Relaxed crystal structures

HfAuSn (P63mc), relaxed in r2SCAN:
{"group": "P6_3mc", "cell": {"a": 4.681, "c": 6.551}, "sites": [["Hf", "2a", 0, 0, 0], ["Au", "2b", "1/3", "2/3", 0.1681], ["Sn", "2b", "1/3", "2/3", 0.7462]]}

NbNiSn (P63mc), relaxed in r2SCAN:
{"group": "P6_3mc", "cell": {"a": 4.318, "c": 6.27}, "sites": [["Nb", "2a", 0, 0, 0], ["Ni", "2b", "1/3", "2/3", 0.1492], ["Sn", "2b", "1/3", "2/3", 0.7458]]}

NbNiSn (P63/mmc), relaxed in r2SCAN:
{"group": "P6_3/mmc", "cell": {"a": 4.403, "c": 5.824}, "sites": [["Nb", "2a", 0, 0, 0], ["Ni", "2c", "1/3", "2/3", 0.25], ["Sn", "2d", "1/3", "2/3", 0.75]]}

CaAgSn (P63mc), relaxed in r2SCAN:
{"group": "P6_3mc", "cell": {"a": 4.822, "c": 7.299}, "sites": [["Ca", "2a", 0, 0, 0], ["Ag", "2b", "1/3", "2/3", 0.2164], ["Sn", "2b", "1/3", "2/3", 0.768]]}

ZrCuSn (P63mc), relaxed in r2SCAN:
{"group": "P6_3mc", "cell": {"a": 4.45, "c": 6.57}, "sites": [["Zr", "2a", 0, 0, 0], ["Cu", "2b", "1/3", "2/3", 0.1871], ["Sn", "2b", "1/3", "2/3", 0.7573]]}

BaGaSn (P63mc), relaxed in r2SCAN:
{"group": "P6_3mc", "cell": {"a": 4.595, "c": 10.461}, "sites": [["Ba", "2a", 0, 0, 0], ["Ga", "2b", "1/3", "2/3", 0.2092], ["Sn", "2b", "1/3", "2/3", 0.7699]]}

SrGaSn (P63mc), relaxed in PBE:
{"group": "P6_3mc", "cell": {"a": 4.561, "c": 9.815}, "sites": [["Sr", "2a", 0, 0, 0], ["Ga", "2b", "1/3", "2/3", 0.1963], ["Sn", "2b", "1/3", "2/3", 0.7761]]}

SrInSn (P63mc), relaxed in PBE:
{"group": "P6_3mc", "cell": {"a": 4.816, "c": 9.88}, "sites": [["Sr", "2a", 0, 0, 0], ["In", "2b", "1/3", "2/3", 0.2021], ["Sn", "2b", "1/3", "2/3", 0.7949]]}

VNiSn (P63/mmc), relaxed in r2SCAN:
{"group": "P6_3/mmc", "cell": {"a": 4.386, "c": 5.471}, "sites": [["V", "2a", 0, 0, 0], ["Ni", "2c", "1/3", "2/3", 0.25], ["Sn", "2d", "1/3", "2/3", 0.75]]}

ThAuSn (P63/mmc), relaxed in r2SCAN:
{"group": "P6_3/mmc", "cell": {"a": 4.693, "c": 7.971}, "sites": [["Th", "2a", 0, 0, 0], ["Au", "2c", "1/3", "2/3", 0.25], ["Sn", "2d", "1/3", "2/3", 0.75]]}

ThPtSn (P63mc), relaxed in r2SCAN:
{"group": "P6_3mc", "cell": {"a": 4.664, "c": 7.801}, "sites": [["Th", "2a", 0, 0, 0], ["Pt", "2b", "1/3", "2/3", 0.1632], ["Sn", "2b", "1/3", "2/3", 0.7647]]}

ZrAgSn (P63mc), relaxed in r2SCAN:
{"group": "P6_3mc", "cell": {"a": 4.69, "c": 6.524}, "sites": [["Zr", "2a", 0, 0, 0], ["Ag", "2b", "1/3", "2/3", 0.2208], ["Sn", "2b", "1/3", "2/3", 0.7587]]}

ZrAgSn (P63mc), relaxed in PBEsol:
{"group": "P6_3mc", "cell": {"a": 4.65, "c": 6.439}, "sites": [["Zr", "2a", 0, 0, 0], ["Ag", "2b", "1/3", "2/3", 0.2265], ["Sn", "2b", "1/3", "2/3", 0.7577]]}
